Relaxed structures from a DFT study of interstitial Os in OsSi (Pm-3m)

They can include metastable forms and reference structures, such as a clean host or a free molecule. Learned potentials proposed many of the starting structures, and made any amorphous part.

A periodic cell (54 Os and 54 Si atoms), relaxed in r2SCAN:
108
Lattice="8.8077 8.8077 0 8.8077 0 8.8077 8.8077 0 -8.8077" pbc="T T T"
Si 10.276 1.468 -7.34
Si 13.212 4.404 -7.34
Si 16.147 7.34 -7.34
Os 5.872 0 -5.872
Os 8.808 0 -5.872
Os 8.808 2.936 -5.872
Os 11.744 2.936 -5.872
Os 11.744 5.872 -5.872
Os 14.679 5.872 -5.872
Si 7.34 1.468 -4.404
Si 10.276 1.468 -4.404
Si 13.211 1.468 -4.404
Si 10.276 4.404 -4.404
Si 13.212 4.404 -4.404
Si 16.147 4.404 -4.404
Si 13.211 7.34 -4.404
Si 16.147 7.34 -4.404
Si 19.083 7.34 -4.404
Os 2.936 0 -2.936
Os 5.872 0 -2.936
Os 8.808 0 -2.936
Os 11.744 0 -2.936
Os 5.872 2.936 -2.936
Os 8.808 2.936 -2.936
Os 11.744 2.936 -2.936
Os 14.679 2.936 -2.936
Os 8.808 5.872 -2.936
Os 11.744 5.872 -2.936
Os 14.679 5.872 -2.936
Os 17.615 5.872 -2.936
Si 4.404 1.468 -1.468
Si 7.34 1.468 -1.468
Si 10.276 1.468 -1.468
Si 13.211 1.468 -1.468
Si 16.147 1.468 -1.468
Si 7.34 4.404 -1.468
Si 10.276 4.404 -1.468
Si 13.212 4.404 -1.468
Si 16.147 4.404 -1.468
Si 19.083 4.404 -1.468
Si 10.276 7.34 -1.468
Si 13.211 7.34 -1.468
Si 16.147 7.34 -1.468
Si 19.083 7.34 -1.468
Si 22.019 7.34 -1.468
Os 0 0 0
Os 2.936 0 0
Os 5.872 0 0
Os 8.808 0 0
Os 11.744 0 0
Os 14.679 0 0
Os 2.936 2.936 0
Os 5.872 2.936 0
Os 8.808 2.936 0
Os 11.744 2.936 0
Os 14.679 2.936 0
Os 17.615 2.936 0
Os 5.872 5.872 0
Os 8.808 5.872 0
Os 11.744 5.872 0
Os 14.679 5.872 0
Os 17.615 5.872 0
Os 20.551 5.872 0
Si 4.404 1.468 1.468
Si 7.34 1.468 1.468
Si 10.276 1.468 1.468
Si 13.211 1.468 1.468
Si 16.147 1.468 1.468
Si 7.34 4.404 1.468
Si 10.276 4.404 1.468
Si 13.212 4.404 1.468
Si 16.147 4.404 1.468
Si 19.083 4.404 1.468
Si 10.276 7.34 1.468
Si 13.211 7.34 1.468
Si 16.147 7.34 1.468
Si 19.083 7.34 1.468
Si 22.019 7.34 1.468
Os 2.936 0 2.936
Os 5.872 0 2.936
Os 8.808 0 2.936
Os 11.744 0 2.936
Os 5.872 2.936 2.936
Os 8.808 2.936 2.936
Os 11.744 2.936 2.936
Os 14.679 2.936 2.936
Os 8.808 5.872 2.936
Os 11.744 5.872 2.936
Os 14.679 5.872 2.936
Os 17.615 5.872 2.936
Si 7.34 1.468 4.404
Si 10.276 1.468 4.404
Si 13.211 1.468 4.404
Si 10.276 4.404 4.404
Si 13.212 4.404 4.404
Si 16.147 4.404 4.404
Si 13.211 7.34 4.404
Si 16.147 7.34 4.404
Si 19.083 7.34 4.404
Os 5.872 0 5.872
Os 8.808 0 5.872
Os 8.808 2.936 5.872
Os 11.744 2.936 5.872
Os 11.744 5.872 5.872
Os 14.679 5.872 5.872
Si 10.276 1.468 7.34
Si 13.212 4.404 7.34
Si 16.147 7.34 7.34

A periodic cell (55 Os and 54 Si atoms), relaxed in r2SCAN:
109
Lattice="8.8077 8.8077 0 8.8077 0 8.8077 8.8077 0 -8.8077" pbc="T T T"
Os 11.777 2.976 -8.8
Si 10.197 1.442 -7.367
Si 13.221 4.398 -7.337
Si 15.735 7.215 -7.217
Os 11.734 2.923 -5.886
Os 11.733 5.865 -5.868
Os 5.841 0.009 -5.833
Os 11.777 0.009 -5.833
Os 8.809 3.002 -5.807
Os 14.635 5.806 -5.809
Os 8.809 0.122 -5.649
Si 7.328 1.491 -4.367
Si 10.29 1.491 -4.367
Si 13.221 1.471 -4.411
Si 10.265 4.403 -4.406
Si 13.118 4.403 -4.406
Si 16.181 4.403 -4.406
Si 13.221 7.334 -4.401
Si 16.155 7.353 -4.375
Si 19.078 7.352 -4.375
Os 14.636 3 -3.003
Os 8.809 5.804 -3.005
Os 17.617 5.835 -2.974
Os 11.777 8.797 -2.979
Os 5.879 0.018 -2.926
Os 11.739 0.018 -2.926
Os 5.884 2.941 -2.944
Os 8.809 2.889 -2.892
Os 11.733 2.941 -2.944
Os 11.734 5.883 -2.926
Os 14.684 5.889 -2.919
Os 20.549 5.889 -2.919
Os 17.617 8.754 -2.855
Si 15.735 1.591 -1.594
Si 4.467 1.453 -1.456
Si 7.366 1.45 -1.453
Si 10.252 1.45 -1.453
Si 13.15 1.453 -1.456
Si 7.328 4.364 -1.494
Si 10.29 4.364 -1.494
Si 13.221 4.408 -1.475
Si 16.155 4.434 -1.456
Si 19.078 4.434 -1.456
Si 13.216 7.327 -1.482
Si 22.017 7.327 -1.482
Si 16.146 7.35 -1.458
Si 19.087 7.35 -1.458
Si 10.197 7.364 -1.445
Os 8.809 5.646 -0.125
Os 17.616 5.954 -0.055
Os 2.963 -0.001 -0.002
Os 5.879 2.923 -0.021
Os 11.739 2.923 -0.021
Os 14.649 2.976 0.008
Os 5.841 5.83 -0.012
Os 11.777 5.83 -0.012
Os 14.686 5.883 0.016
Os 20.547 5.883 0.017
Os 14.684 8.807 -0.002
Os 17.616 8.807 -0.002
Os 20.549 8.807 -0.002
Os 23.463 8.807 -0.002
Os 8.809 2.852 0.05
Os 17.617 3.16 0.121
Os 8.809 8.007 0.798
Si 16.229 1.442 1.441
Si 16.173 7.355 1.449
Si 19.06 7.355 1.449
Si 4.409 1.479 1.478
Si 7.338 1.455 1.454
Si 10.28 1.455 1.454
Si 13.209 1.479 1.478
Si 7.347 4.372 1.452
Si 10.271 4.372 1.452
Si 13.204 4.398 1.47
Si 16.136 4.442 1.49
Si 19.098 4.442 1.49
Si 13.275 7.353 1.452
Si 21.958 7.353 1.452
Si 10.69 7.215 1.59
Os 8.809 0.051 2.85
Os 5.876 2.916 2.915
Os 11.741 2.916 2.915
Os 14.691 2.923 2.922
Os 8.809 5.904 2.901
Os 14.692 5.865 2.94
Os 17.616 5.916 2.888
Os 14.686 8.788 2.922
Os 20.547 8.788 2.922
Os 8.809 2.971 2.969
Os 11.79 5.806 2.999
Si 7.347 1.453 4.371
Si 10.271 1.453 4.371
Si 13.204 1.471 4.397
Si 10.244 4.403 4.402
Si 13.307 4.403 4.402
Si 16.16 4.403 4.402
Si 13.204 7.334 4.407
Si 16.136 7.314 4.363
Si 19.098 7.315 4.362
Os 17.617 8.683 5.644
Os 11.79 3 5.805
Os 14.649 8.797 5.829
Os 8.809 2.902 5.903
Os 14.691 5.883 5.881
Si 10.69 1.591 7.213
Si 13.204 4.408 7.333
Si 16.229 7.364 7.363
Os 8.809 0.799 8.005

A periodic cell (55 Os and 54 Si atoms), relaxed in r2SCAN:
109
Lattice="8.8077 8.8077 0 8.8077 0 8.8077 8.8077 0 -8.8077" pbc="T T T"
Os 17.544 8.791 -8.746
Si 16.071 7.32 -7.361
Si 13.296 4.422 -7.313
Si 10.275 0.731 -6.6
Os 8.737 2.872 -5.857
Os 11.812 2.873 -5.857
Os 11.735 5.834 -5.885
Os 14.661 5.869 -5.878
Os 17.225 8.713 -5.78
Si 19.082 7.451 -4.517
Si 7.264 1.486 -4.386
Si 13.285 1.487 -4.386
Si 10.274 4.381 -4.43
Si 13.19 4.386 -4.427
Si 16.148 4.396 -4.421
Si 13.166 7.358 -4.423
Si 10.275 1.475 -4.284
Si 16.08 7.254 -4.319
Os 8.812 2.941 -2.952
Os 11.737 2.941 -2.952
Os 14.628 5.89 -2.955
Os 2.928 0.012 -2.899
Os 5.854 0.005 -2.935
Os 8.788 0.003 -2.918
Os 11.761 0.002 -2.917
Os 5.895 2.948 -2.942
Os 14.655 2.948 -2.942
Os 11.738 5.878 -2.944
Os 17.617 5.88 -2.946
Os 20.547 5.88 -2.946
Si 16.046 4.554 -1.619
Si 4.489 1.44 -1.487
Si 16.06 1.44 -1.487
Si 7.381 1.479 -1.463
Si 10.274 1.456 -1.461
Si 13.168 1.479 -1.463
Si 7.383 4.395 -1.46
Si 10.274 4.413 -1.478
Si 13.166 4.395 -1.46
Si 19.082 7.334 -1.479
Si 13.19 7.361 -1.451
Si 16.148 7.355 -1.462
Si 22.016 7.355 -1.462
Si 19.082 4.325 -1.391
Si 10.274 7.364 -1.446
Os 3.421 3.102 -0.166
Os 17.128 3.102 -0.166
Os 8.822 0.013 0.011
Os 11.726 0.013 0.012
Os 6.083 2.916 0.018
Os 14.466 2.915 0.018
Os 8.874 2.954 -0.019
Os 11.675 2.954 -0.019
Os 5.894 5.876 -0.013
Os 8.812 5.886 -0.007
Os 11.736 5.887 -0.007
Os 14.654 5.876 -0.013
Os 17.595 5.904 -0.011
Os 20.569 5.904 -0.011
Os 14.724 8.797 -0.006
Os 23.44 8.797 -0.006
Os 11.812 8.791 0.062
Os 19.082 2.245 0.688
Si 13.285 7.32 1.448
Si 19.082 7.338 1.442
Si 4.518 1.468 1.466
Si 7.409 1.465 1.47
Si 10.274 1.469 1.465
Si 13.14 1.465 1.47
Si 16.031 1.468 1.466
Si 7.381 4.397 1.455
Si 10.274 4.396 1.479
Si 13.168 4.397 1.455
Si 16.06 4.422 1.495
Si 19.082 4.507 1.478
Si 10.274 7.22 1.46
Si 16.185 7.341 1.47
Si 21.98 7.341 1.471
Os 6.051 0.013 2.921
Os 14.498 0.013 2.921
Os 5.916 2.94 2.944
Os 8.822 2.923 2.922
Os 11.727 2.923 2.922
Os 14.633 2.94 2.944
Os 17.621 5.833 2.922
Os 8.788 5.851 2.932
Os 11.761 5.852 2.932
Os 14.695 5.869 2.93
Os 12.131 8.714 3.029
Os 17.674 8.785 2.957
Os 20.49 8.786 2.957
Si 7.377 1.464 4.401
Si 10.274 1.493 4.404
Si 13.172 1.464 4.402
Si 10.274 4.414 4.408
Si 13.208 4.396 4.387
Si 16.167 4.386 4.381
Si 19.082 7.332 4.411
Si 16.191 7.358 4.385
Si 13.277 7.254 4.489
Os 8.787 2.946 5.839
Os 11.762 2.945 5.839
Os 5.888 0.005 5.873
Os 8.814 0.012 5.908
Os 14.729 5.89 5.853
Os 17.619 5.878 5.863
Si 10.274 1.456 7.235
Si 13.31 4.553 7.188
Si 16.167 7.361 7.356

A periodic cell (55 Os and 54 Si atoms), relaxed in r2SCAN:
109
Lattice="8.8077 8.8077 0 8.8077 0 8.8077 8.8077 0 -8.8077" pbc="T T T"
Os 8.822 0.02 -8.8
Os 14.729 5.945 -8.724
Os 11.748 2.82 -8.563
Si 10.266 1.452 -7.282
Si 13.209 4.398 -7.29
Si 16.245 7.348 -7.321
Os 8.823 0.002 -5.859
Os 14.728 8.751 -5.918
Os 11.747 0.053 -5.807
Os 8.817 2.925 -5.841
Os 14.677 2.925 -5.841
Os 11.747 2.996 -5.769
Os 14.68 5.861 -5.834
Os 17.63 5.868 -5.841
Si 7.406 1.49 -4.371
Si 10.304 1.492 -4.368
Si 13.19 1.492 -4.368
Si 10.277 4.4 -4.373
Si 13.218 4.4 -4.373
Si 16.148 4.424 -4.397
Si 13.209 7.317 -4.371
Si 16.143 7.343 -4.389
Si 19.074 7.387 -4.409
Os 11.747 5.796 -2.969
Os 20.555 6.105 -3.04
Os 8.817 0.02 -2.936
Os 14.677 0.02 -2.935
Os 11.747 0.091 -2.865
Os 5.901 2.944 -2.917
Os 8.815 2.944 -2.917
Os 11.747 2.944 -2.917
Os 14.68 2.944 -2.917
Os 17.593 2.944 -2.917
Os 8.817 5.868 -2.899
Os 14.677 5.868 -2.898
Os 17.587 5.921 -2.927
Os 14.715 8.775 -2.907
Os 11.747 8.59 -2.794
Si 4.327 1.501 -1.474
Si 10.277 1.487 -1.46
Si 13.218 1.487 -1.46
Si 7.406 4.398 -1.463
Si 10.304 4.395 -1.466
Si 13.19 4.395 -1.466
Si 16.089 4.398 -1.463
Si 19.093 7.378 -1.463
Si 22.017 7.379 -1.463
Si 7.347 1.464 -1.437
Si 16.148 1.464 -1.437
Si 10.266 7.308 -1.425
Si 13.228 7.309 -1.425
Si 16.159 7.353 -1.445
Si 18.674 4.536 -1.325
Os 11.748 2.891 -0.065
Os 5.865 0.02 0.007
Os 8.815 0.026 0
Os 14.68 0.026 0.001
Os 8.817 2.962 0.007
Os 14.677 2.962 0.007
Os 11.747 5.834 -0.027
Os 20.555 5.847 -0.014
Os 8.823 5.886 0.025
Os 14.672 5.886 0.025
Os 5.908 2.934 0.06
Os 17.587 2.933 0.06
Os 17.574 5.944 0.084
Os 11.747 8.748 0.086
Os 20.555 8.78 0.054
Si 10.266 4.436 1.448
Si 13.228 4.436 1.448
Si 4.421 1.452 1.526
Si 7.351 1.471 1.482
Si 10.285 1.49 1.456
Si 13.209 1.49 1.456
Si 16.143 1.471 1.482
Si 7.335 4.416 1.492
Si 16.159 4.416 1.492
Si 19.093 4.398 1.518
Si 10.291 7.348 1.487
Si 13.203 7.348 1.487
Si 16.057 7.348 1.487
Si 19.12 7.348 1.487
Si 21.99 7.348 1.487
Os 11.747 3.067 2.729
Os 5.864 0.002 2.949
Os 8.779 2.954 2.914
Os 14.715 2.954 2.914
Os 11.747 5.947 2.888
Os 20.555 5.915 2.919
Os 17.574 8.751 2.89
Os 11.747 0.041 2.988
Os 14.673 5.868 2.967
Os 17.622 5.861 2.973
Si 9.866 1.351 4.298
Si 13.628 1.352 4.299
Si 7.281 1.49 4.437
Si 10.359 4.386 4.448
Si 13.135 4.386 4.448
Si 16.155 4.424 4.411
Si 16.159 7.343 4.418
Si 19.093 7.316 4.436
Si 13.228 7.387 4.399
Os 11.747 2.144 5.09
Os 14.715 5.921 5.881
Os 17.587 8.774 5.901
Os 11.747 3.744 6.691
Si 10.359 1.501 7.333
Si 16.143 7.353 7.363
Si 13.628 4.536 7.483

A periodic cell (55 Os and 54 Si atoms), relaxed in r2SCAN:
109
Lattice="8.8077 8.8077 0 8.8077 0 8.8077 8.8077 0 -8.8077" pbc="T T T"
Si 10.295 1.544 -7.378
Si 16.147 7.327 -7.348
Si 13.33 4.813 -7.229
Os 8.814 0.006 -5.896
Os 14.738 5.913 -5.82
Os 20.535 8.771 -5.844
Os 11.615 2.932 -5.659
Si 7.334 1.476 -4.417
Si 10.246 1.451 -4.378
Si 13.192 1.47 -4.386
Si 10.246 4.413 -4.378
Si 13.192 4.393 -4.386
Si 16.142 4.367 -4.417
Si 13.21 7.327 -4.412
Si 19.073 7.327 -4.422
Si 16.142 7.43 -4.417
Os 8.796 0.007 -2.955
Os 14.709 2.932 -2.984
Os 17.545 5.913 -3.014
Os 5.854 0.006 -2.937
Os 11.719 0.002 -2.937
Os 8.847 2.932 -2.903
Os 11.79 2.932 -2.865
Os 11.719 5.862 -2.937
Os 14.655 5.864 -2.93
Os 23.463 8.807 -2.93
Si 18.953 4.813 -1.605
Si 4.373 1.544 -1.456
Si 7.373 1.451 -1.505
Si 10.287 1.488 -1.464
Si 13.194 1.461 -1.469
Si 16.111 1.47 -1.467
Si 7.373 4.413 -1.505
Si 10.287 4.375 -1.464
Si 13.194 4.402 -1.469
Si 16.111 4.393 -1.467
Si 10.284 7.273 -1.467
Si 13.218 7.332 -1.493
Si 16.137 7.327 -1.485
Si 22.025 7.339 -1.493
Si 19.092 7.398 -1.467
Os 6.091 2.932 -0.136
Os 14.591 2.932 -0.065
Os 8.814 0.002 -0.031
Os 14.662 0.002 0.006
Os 8.885 2.932 0.039
Os 11.738 2.932 -0.013
Os 8.814 5.862 -0.031
Os 11.738 5.864 -0.013
Os 14.662 5.862 0.006
Os 17.569 5.9 -0.003
Os 20.545 5.893 -0.013
Os 11.738 8.778 -0.013
Os 14.715 8.771 -0.023
Os 20.546 8.807 -0.013
Os 26.376 8.771 -0.003
Os 17.384 2.932 0.11
Os 3.731 2.932 0.787
Si 7.365 1.47 1.441
Si 10.281 1.461 1.444
Si 13.189 1.488 1.438
Si 19.103 4.32 1.43
Si 7.365 4.393 1.441
Si 10.281 4.402 1.443
Si 13.189 4.375 1.438
Si 13.192 7.273 1.441
Si 21.999 7.398 1.441
Si 16.103 1.451 1.479
Si 16.102 4.413 1.479
Si 10.258 7.332 1.467
Si 16.147 7.344 1.459
Si 19.066 7.339 1.467
Si 4.522 1.05 1.579
Os 11.685 2.932 2.84
Os 11.756 0.002 2.911
Os 14.68 0.007 2.929
Os 5.833 2.932 2.89
Os 14.628 2.932 2.877
Os 8.82 5.864 2.904
Os 11.756 5.862 2.911
Os 14.68 5.856 2.929
Os 17.621 5.857 2.911
Os 17.628 8.807 2.905
Os 8.766 2.932 2.959
Os 17.542 2.932 2.99
Os 20.535 5.9 2.964
Os 14.739 8.758 2.988
Si 7.334 1.496 4.391
Si 10.284 1.47 4.36
Si 13.23 1.451 4.352
Si 10.284 4.393 4.36
Si 13.23 4.413 4.352
Si 16.142 4.388 4.391
Si 16.142 7.241 4.391
Si 13.21 7.344 4.396
Si 19.073 7.344 4.386
Os 11.861 2.932 5.634
Os 14.741 2.932 5.792
Os 11.748 5.9 5.818
Os 17.545 8.758 5.794
Os 20.556 8.771 5.818
Os 8.835 2.932 5.892
Os 14.662 5.857 5.87
Os 17.603 5.856 5.853
Si 10.146 1.051 7.203
Si 16.137 7.344 7.322
Si 13.181 4.32 7.352
Os 10.938 2.932 7.995
Os 14.715 5.9 8.785

A periodic cell (55 Os and 54 Si atoms), relaxed in r2SCAN:
109
Lattice="8.8077 8.8077 0 8.8077 0 8.8077 8.8077 0 -8.8077" pbc="T T T"
Si 13.179 4.318 -7.374
Si 16.135 7.342 -7.344
Si 10.144 1.049 -7.223
Os 14.661 5.856 -5.892
Os 11.747 5.898 -5.84
Os 17.543 8.757 -5.815
Os 11.86 2.93 -5.655
Si 13.229 1.449 -4.373
Si 7.333 1.495 -4.412
Si 10.282 1.468 -4.381
Si 10.283 4.392 -4.382
Si 13.229 4.411 -4.373
Si 16.141 4.386 -4.412
Si 16.14 7.24 -4.412
Si 13.209 7.343 -4.417
Si 19.072 7.342 -4.407
Os 8.765 2.93 -2.98
Os 14.679 5.855 -2.951
Os 14.737 8.757 -3.009
Os 11.755 0 -2.932
Os 11.684 2.931 -2.861
Os 14.627 2.931 -2.899
Os 8.819 5.863 -2.926
Os 11.755 5.86 -2.933
Os 17.62 5.856 -2.933
Os 17.627 8.805 -2.926
Si 4.521 1.05 -1.6
Si 16.101 1.449 -1.501
Si 7.364 1.469 -1.463
Si 10.28 1.46 -1.465
Si 13.188 1.487 -1.46
Si 19.101 4.318 -1.451
Si 7.364 4.392 -1.463
Si 10.28 4.401 -1.465
Si 13.188 4.374 -1.46
Si 16.101 4.411 -1.501
Si 10.257 7.331 -1.488
Si 13.19 7.272 -1.462
Si 16.145 7.343 -1.481
Si 19.064 7.338 -1.488
Si 21.998 7.397 -1.462
Os 8.884 2.93 -0.061
Os 17.383 2.93 -0.132
Os 8.813 0 0.01
Os 14.66 0 -0.027
Os 11.737 2.93 -0.009
Os 14.589 2.931 0.044
Os 5.906 5.899 0.001
Os 8.813 5.86 0.01
Os 11.737 5.863 -0.009
Os 14.661 5.861 -0.027
Os 17.567 5.898 -0.019
Os 20.545 5.892 -0.009
Os 11.736 8.776 -0.008
Os 14.713 8.77 0.002
Os 20.544 8.805 -0.008
Os 6.09 2.931 0.115
Os 19.744 2.929 0.791
Si 4.372 1.542 1.434
Si 10.285 1.487 1.443
Si 13.193 1.46 1.448
Si 16.109 1.468 1.446
Si 10.285 4.373 1.443
Si 13.193 4.401 1.448
Si 16.11 4.392 1.445
Si 10.283 7.271 1.445
Si 19.091 7.396 1.445
Si 7.372 1.449 1.484
Si 7.372 4.412 1.484
Si 13.217 7.331 1.472
Si 16.136 7.326 1.464
Si 22.024 7.338 1.471
Si 18.953 4.811 1.583
Os 11.789 2.93 2.844
Os 5.853 0.005 2.916
Os 8.795 0.006 2.934
Os 11.718 0 2.916
Os 8.846 2.93 2.882
Os 17.641 2.93 2.894
Os 8.795 5.855 2.934
Os 11.718 5.86 2.915
Os 14.654 5.863 2.909
Os 23.462 8.805 2.909
Os 5.932 2.93 2.994
Os 14.708 2.93 2.963
Os 17.544 5.911 2.992
Os 11.747 8.77 2.969
Si 10.245 1.449 4.356
Si 7.333 1.474 4.395
Si 13.191 1.469 4.364
Si 10.245 4.412 4.356
Si 13.191 4.392 4.364
Si 16.14 4.366 4.395
Si 13.209 7.326 4.39
Si 19.072 7.326 4.4
Si 16.141 7.429 4.395
Os 11.613 2.931 5.638
Os 8.734 2.93 5.796
Os 11.727 5.899 5.822
Os 14.738 5.912 5.798
Os 20.534 8.77 5.822
Os 5.871 0.006 5.857
Os 8.812 0.005 5.875
Os 14.64 2.931 5.896
Si 13.329 4.812 7.207
Si 16.146 7.326 7.327
Si 10.294 1.542 7.356
Os 12.537 2.931 7.999
Os 17.567 8.77 8.789

A periodic cell (55 Os and 54 Si atoms), relaxed in r2SCAN:
109
Lattice="8.8077 8.8077 0 8.8077 0 8.8077 8.8077 0 -8.8077" pbc="T T T"
Si 10.274 1.445 -7.419
Si 13.235 4.406 -7.351
Si 16.196 7.368 -7.419
Os 11.756 2.927 -5.881
Os 11.774 5.868 -5.882
Os 14.715 5.886 -5.881
Os 8.832 0.002 -5.845
Os 8.842 2.979 -5.839
Os 14.662 8.8 -5.839
Si 13.235 4.406 -4.497
Si 10.312 1.482 -4.399
Si 13.23 1.475 -4.395
Si 10.304 4.401 -4.395
Si 16.167 4.412 -4.395
Si 13.24 7.338 -4.395
Si 16.159 7.33 -4.399
Si 7.378 1.456 -4.341
Si 19.093 7.356 -4.34
Os 3.001 0.013 -2.967
Os 14.638 3.003 -2.981
Os 8.821 5.833 -2.967
Os 11.832 5.81 -2.98
Os 5.907 0.021 -2.929
Os 8.831 0.003 -2.932
Os 5.889 2.945 -2.924
Os 8.813 2.927 -2.929
Os 11.749 2.92 -2.932
Os 14.722 5.893 -2.932
Os 17.658 5.886 -2.929
Os 20.563 8.792 -2.929
Si 16.047 1.595 -1.881
Si 10.423 7.218 -1.879
Si 4.467 1.494 -1.48
Si 10.288 1.459 -1.47
Si 13.204 1.457 -1.461
Si 7.34 4.367 -1.48
Si 10.286 4.375 -1.461
Si 16.185 4.437 -1.461
Si 19.132 4.446 -1.48
Si 22.004 7.318 -1.48
Si 13.266 7.356 -1.461
Si 16.183 7.354 -1.47
Si 7.38 1.454 -1.442
Si 13.236 4.406 -1.434
Si 19.09 7.359 -1.442
Os 8.831 0.003 0.001
Os 3.185 0.125 0.001
Os 11.684 0.055 0.001
Os 16.839 0.803 0
Os 5.941 2.893 0.001
Os 8.884 2.855 0.001
Os 14.736 2.906 0
Os 3.027 3.005 0.001
Os 11.803 2.974 0.001
Os 17.763 3.164 0
Os 8.708 5.649 0.001
Os 5.829 5.807 0.001
Os 14.668 5.839 0.001
Os 11.735 5.907 0.001
Os 20.53 5.92 0.001
Os 17.587 5.958 0.001
Os 9.631 8.01 0.002
Os 23.285 8.687 0
Os 14.787 8.758 0.001
Si 7.38 1.454 1.444
Si 13.236 4.406 1.436
Si 19.091 7.359 1.444
Si 4.467 1.495 1.482
Si 10.288 1.459 1.472
Si 13.204 1.456 1.462
Si 7.34 4.367 1.482
Si 10.286 4.375 1.463
Si 16.185 4.437 1.462
Si 19.131 4.445 1.482
Si 22.004 7.318 1.482
Si 13.267 7.356 1.463
Si 16.183 7.354 1.472
Si 16.048 1.594 1.882
Si 10.424 7.218 1.882
Os 5.908 0.021 2.931
Os 8.832 0.002 2.934
Os 5.89 2.944 2.925
Os 8.813 2.926 2.931
Os 11.749 2.92 2.934
Os 14.722 5.893 2.934
Os 17.658 5.886 2.931
Os 20.563 8.792 2.931
Os 3.001 0.012 2.969
Os 14.639 3.003 2.982
Os 8.822 5.833 2.969
Os 11.833 5.809 2.982
Si 7.378 1.456 4.342
Si 19.093 7.356 4.342
Si 10.312 1.482 4.401
Si 13.23 1.475 4.396
Si 10.304 4.401 4.397
Si 16.167 4.411 4.396
Si 13.241 7.338 4.397
Si 16.159 7.33 4.401
Si 13.236 4.406 4.499
Os 8.831 0.003 5.847
Os 8.841 2.98 5.84
Os 14.662 8.8 5.84
Os 11.756 2.927 5.883
Os 11.774 5.868 5.884
Os 14.715 5.886 5.883
Si 10.274 1.445 7.421
Si 13.235 4.406 7.353
Si 16.197 7.367 7.42
